Relaxed surfaces of TiMo2C2In2 (P63/mmc)

Miller indices refer to the conventional cell with roughly a = 3.1 Å, c = 25.1 Å. A slab's termination, or an adsorbate's site, needn't be the most stable one. Unless it was free, the lattice is the bulk crystal's, which may come from another functional.

A (0001) slab with H added as an adsorbate (C12HIn12Mo12Ti6), relaxed in r2SCAN with the first 36 atoms held:
43
Lattice="0 5.3129 0 -4.6011 2.6564 0 0 0 36.6965" pbc="T T F"
In -1.534 0.885 6.017
In -3.067 3.542 6.017
In 0 3.542 6.017
Mo -3.067 1.771 8.449
Mo 0 1.771 8.449
Mo -1.534 4.427 8.449
C -1.534 0.885 9.61
C -3.067 3.542 9.61
C 0 3.542 9.61
Ti 0 0 10.896
Ti -1.534 2.656 10.896
Ti -3.067 5.313 10.896
C -3.067 1.771 12.163
C 0 1.771 12.163
C -1.534 4.427 12.163
Mo -1.534 0.885 13.324
Mo -3.067 3.542 13.324
Mo 0 3.542 13.324
In -3.067 1.771 15.681
In 0 1.771 15.681
In -1.534 4.427 15.681
In -3.067 1.771 18.516
In 0 1.771 18.516
In -1.534 4.427 18.516
Mo -1.534 0.885 20.872
Mo -3.067 3.542 20.872
Mo 0 3.542 20.872
C -3.067 1.771 22.034
C 0 1.771 22.034
C -1.534 4.427 22.034
Ti 0 0 23.3
Ti -1.534 2.656 23.3
Ti -3.067 5.313 23.3
C -1.534 0.885 24.586
C -3.067 3.542 24.586
C 0 3.542 24.586
Mo -3.067 1.781 25.755
Mo -4.592 4.422 25.755
Mo -1.542 4.422 25.755
In -1.534 0.885 28.105
In 0 3.542 28.105
In -3.067 3.542 28.191
H -3.067 3.542 29.916

A (0001) slab with H added as an adsorbate (C12HIn12Mo12Ti6), relaxed in r2SCAN with the first 36 atoms held:
43
Lattice="0 5.3129 0 -4.6011 2.6564 0 0 0 36.6965" pbc="T T F"
In -1.534 0.885 6.017
In -3.067 3.542 6.017
In 0 3.542 6.017
Mo -3.067 1.771 8.449
Mo 0 1.771 8.449
Mo -1.534 4.427 8.449
C -1.534 0.885 9.61
C -3.067 3.542 9.61
C 0 3.542 9.61
Ti 0 0 10.896
Ti -1.534 2.656 10.896
Ti -3.067 5.313 10.896
C -3.067 1.771 12.163
C 0 1.771 12.163
C -1.534 4.427 12.163
Mo -1.534 0.885 13.324
Mo -3.067 3.542 13.324
Mo 0 3.542 13.324
In -3.067 1.771 15.681
In 0 1.771 15.681
In -1.534 4.427 15.681
In -3.067 1.771 18.516
In 0 1.771 18.516
In -1.534 4.427 18.516
Mo -1.534 0.885 20.872
Mo -3.067 3.542 20.872
Mo 0 3.542 20.872
C -3.067 1.771 22.034
C 0 1.771 22.034
C -1.534 4.427 22.034
Ti 0 0 23.3
Ti -1.534 2.656 23.3
Ti -3.067 5.313 23.3
C -1.534 0.885 24.586
C -3.067 3.542 24.586
C 0 3.542 24.586
Mo -3.068 1.771 25.744
Mo 0 1.77 25.744
Mo -1.533 4.428 25.744
In -1.553 0.897 28.176
In 0 3.519 28.176
In -3.048 3.553 28.176
H 0 0 29.327
